Relaxed point defects in SrInLaO4 (Pnma)

Each is one defect in a periodic cell, named by the atoms that it adds and removes. Nearby atoms may have rearranged, and its site needn't be the most stable one. Unless it was free, the lattice is the bulk crystal's, which may come from another functional.

In in place of one La atom (In13La11O48Sr12, charge -2), loosely relaxed in r2SCAN:
84
Lattice="9.7999 0 0 0 10.3939 0 0 0 12.2183" pbc="T T T"
O 6.214 0.866 0.109
O 6.215 4.348 0.095
O 6.215 7.778 0.095
O 9.185 0.866 1.013
O 9.173 4.336 1.019
O 9.173 7.788 1.019
La 1.09 2.592 1.303
La 1.055 6.063 1.331
La 1.09 9.532 1.306
In 4.364 0.866 1.376
In 4.349 4.336 1.355
In 4.35 7.791 1.356
Sr 7.486 2.602 1.85
Sr 7.452 6.062 1.857
Sr 7.484 9.523 1.851
O 2.412 0.866 2.321
O 2.405 4.33 2.33
O 2.406 7.794 2.33
O 5.049 2.624 2.45
O 5.051 9.503 2.449
O 5.008 6.064 2.506
O 0.094 2.612 3.564
O 0.1 6.062 3.599
O 0.095 9.513 3.564
O 7.319 0.867 3.757
O 7.299 4.351 3.773
O 7.3 7.777 3.775
Sr 2.541 2.565 4.345
Sr 2.545 6.065 4.303
Sr 2.541 9.565 4.348
In 9.21 0.865 4.729
O 4.372 0.868 4.804
La 5.941 2.59 4.794
In 9.232 4.326 4.752
La 5.933 6.063 4.827
In 9.234 7.8 4.753
La 5.942 9.537 4.795
O 4.246 4.33 5.076
O 4.246 7.797 5.077
O 1.16 0.867 5.95
O 1.288 4.341 5.99
O 1.289 7.786 5.991
O 8.51 2.645 6.179
O 8.503 6.063 6.192
O 8.513 9.484 6.176
O 5.665 2.685 7.108
O 5.527 6.061 7.142
O 5.674 9.429 7.106
In 3.852 0.867 7.348
La 3.862 4.217 7.445
La 3.86 7.914 7.447
In 0.552 2.589 7.45
In 0.59 6.063 7.45
In 0.552 9.536 7.452
Sr 7.276 4.349 7.929
Sr 7.275 7.768 7.933
Sr 7.115 0.862 7.995
O 2.532 6.063 8.391
O 2.382 2.716 8.531
O 2.375 9.405 8.538
O 9.638 0.866 8.596
O 9.675 4.356 8.607
O 9.673 7.768 8.607
O 4.833 0.864 9.731
O 4.786 4.329 9.754
O 4.787 7.794 9.755
O 7.4 2.608 9.935
O 7.394 6.061 9.921
O 7.401 9.517 9.938
Sr 2.365 0.864 10.201
Sr 2.336 4.344 10.379
Sr 2.337 7.78 10.382
La 8.771 0.866 10.89
In 5.449 2.592 10.887
La 8.746 4.329 10.902
In 5.458 6.061 10.879
La 8.747 7.794 10.902
In 5.449 9.532 10.887
O 0.632 2.602 11.202
O 0.639 6.061 11.211
O 0.63 9.522 11.204
O 3.594 2.609 12.148
O 3.595 9.512 12.148
O 3.603 6.062 12.151

Sr in place of one La atom (In24La23O96Sr25, charge -1), relaxed in r2SCAN:
168
Lattice="-9.7999 -10.3939 0 9.7999 -10.3939 0 -9.7999 0 12.2183" pbc="T T T"
O -3.599 -16.455 0.109
O -3.598 -12.996 0.094
O 6.201 -12.995 0.109
O -3.6 -9.528 0.093
O 6.211 -9.528 0.131
O -3.599 -6.061 0.095
O -0.636 -19.922 1.024
O -0.64 -16.454 1.026
O -0.636 -12.99 1.024
O -0.632 -9.528 1.023
O -0.636 -6.066 1.024
O -0.64 -2.602 1.026
La 1.057 -18.189 1.32
La 1.058 -14.722 1.319
In -5.456 -12.993 1.349
La -8.743 -11.261 1.32
La 1.069 -11.257 1.306
La 1.069 -7.798 1.306
In -5.456 -6.063 1.349
La 1.058 -4.334 1.32
In 4.345 -12.993 1.358
In -5.452 -9.528 1.354
In 4.345 -9.528 1.357
In 4.345 -6.063 1.358
Sr -2.347 -18.189 1.853
Sr -2.348 -14.723 1.853
Sr -2.341 -11.26 1.859
Sr 7.453 -11.26 1.853
Sr -2.341 -7.796 1.859
Sr -2.348 -4.333 1.854
O -7.398 -12.992 2.316
O 2.404 -12.995 2.321
O -7.399 -9.528 2.307
O 2.408 -9.528 2.324
O -7.398 -6.064 2.316
O 2.404 -6.061 2.321
O -4.794 -14.724 2.506
O -4.786 -11.267 2.482
O 5.006 -11.263 2.515
O -4.787 -7.79 2.482
O 5.006 -7.794 2.515
O -4.794 -4.333 2.506
O 0.103 -14.723 3.61
O -9.708 -11.263 3.605
O 0.117 -11.259 3.606
O -9.708 -7.793 3.605
O 0.117 -7.797 3.606
O 0.102 -4.333 3.61
O -2.503 -19.922 3.804
O -2.502 -16.45 3.805
O -2.491 -12.992 3.796
O -2.48 -9.528 3.796
O -2.491 -6.064 3.796
O -2.502 -2.607 3.805
Sr -7.252 -14.715 4.279
Sr 2.554 -11.264 4.271
Sr -7.251 -11.246 4.285
Sr -7.252 -7.811 4.285
Sr 2.554 -7.792 4.271
Sr -7.252 -4.341 4.279
La -3.843 -18.183 4.807
In -0.562 -16.455 4.767
La -3.848 -14.706 4.807
In -10.362 -12.995 4.767
In -0.553 -12.987 4.765
La -3.854 -11.246 4.806
In -10.366 -9.528 4.766
In -0.548 -9.528 4.769
La -3.855 -7.81 4.806
In -0.553 -6.069 4.765
La -3.848 -4.349 4.807
La -3.843 -0.873 4.806
O -5.519 -9.528 5.007
O -5.538 -16.452 5.092
O -5.553 -12.99 5.088
O 4.264 -9.528 5.093
O -5.554 -6.066 5.087
O -5.538 -2.604 5.093
O -8.495 -16.452 6.019
O -8.516 -12.995 6.012
O 1.305 -12.997 6.019
O -8.541 -9.528 6.002
O 1.313 -9.528 6.022
O -8.516 -6.06 6.012
O -1.3 -14.719 6.204
O -11.115 -11.267 6.207
O -1.272 -11.262 6.196
O -11.115 -7.789 6.208
O -1.273 -7.794 6.196
O -1.3 -4.337 6.204
O -4.27 -18.187 7.138
O -4.26 -14.726 7.138
O -14.07 -11.262 7.138
O -4.199 -11.319 7.118
O -4.199 -7.736 7.118
O -4.26 -4.329 7.138
La -5.964 -19.921 7.425
La -5.962 -16.433 7.426
La -5.939 -12.927 7.441
Sr -5.961 -9.527 7.413
La -5.94 -6.128 7.44
La -5.962 -2.622 7.427
In -9.239 -14.717 7.458
In -9.245 -11.259 7.46
In 0.553 -11.257 7.463
In -9.245 -7.796 7.46
In 0.553 -7.798 7.463
In -9.239 -4.338 7.458
Sr -2.561 -16.457 7.959
Sr -12.361 -12.992 7.959
Sr -2.537 -12.997 7.951
Sr -12.36 -9.528 7.959
Sr -2.624 -9.527 7.981
Sr -2.538 -6.058 7.951
O -7.306 -18.187 8.425
O -7.301 -14.712 8.421
O -7.344 -11.299 8.443
O -7.344 -7.756 8.443
O -7.301 -4.343 8.421
O -7.306 -0.868 8.425
O -9.894 -16.453 8.619
O -9.929 -13 8.611
O -0.093 -12.996 8.619
O -9.925 -9.528 8.61
O -0.122 -9.528 8.612
O -9.929 -6.056 8.611
O -5.01 -16.455 9.726
O -14.81 -12.993 9.726
O -5.007 -12.992 9.743
O -14.81 -9.527 9.723
O -5.007 -6.062 9.743
O -4.981 -9.527 9.768
O -12.207 -14.723 9.919
O -2.407 -14.726 9.92
O -12.21 -11.259 9.913
O -2.399 -11.267 9.929
O -12.21 -7.796 9.913
O -2.399 -7.788 9.929
Sr -7.439 -9.528 10.295
Sr -7.457 -16.454 10.372
Sr -7.456 -12.988 10.37
Sr -17.252 -9.528 10.381
Sr -7.456 -6.067 10.37
Sr -7.457 -2.601 10.372
La -10.857 -16.455 10.912
In -14.147 -14.724 10.883
In -4.347 -14.725 10.883
La -10.857 -12.99 10.908
In -14.147 -11.259 10.879
In -4.348 -11.255 10.89
La -10.849 -9.528 10.906
La -1.057 -9.528 10.905
In -14.147 -7.795 10.879
In -4.348 -7.799 10.89
La -10.857 -6.066 10.908
La -10.857 -2.601 10.912
O -9.159 -18.187 11.203
O -9.16 -14.723 11.204
O -9.163 -11.258 11.198
O -9.163 -7.797 11.198
O -9.16 -4.333 11.205
O -9.159 -0.868 11.203
O -6.202 -14.73 12.137
O -16.004 -11.259 12.125
O -16.004 -7.795 12.125
O -6.202 -4.324 12.137
O -6.202 -11.267 12.152
O -6.202 -7.787 12.152
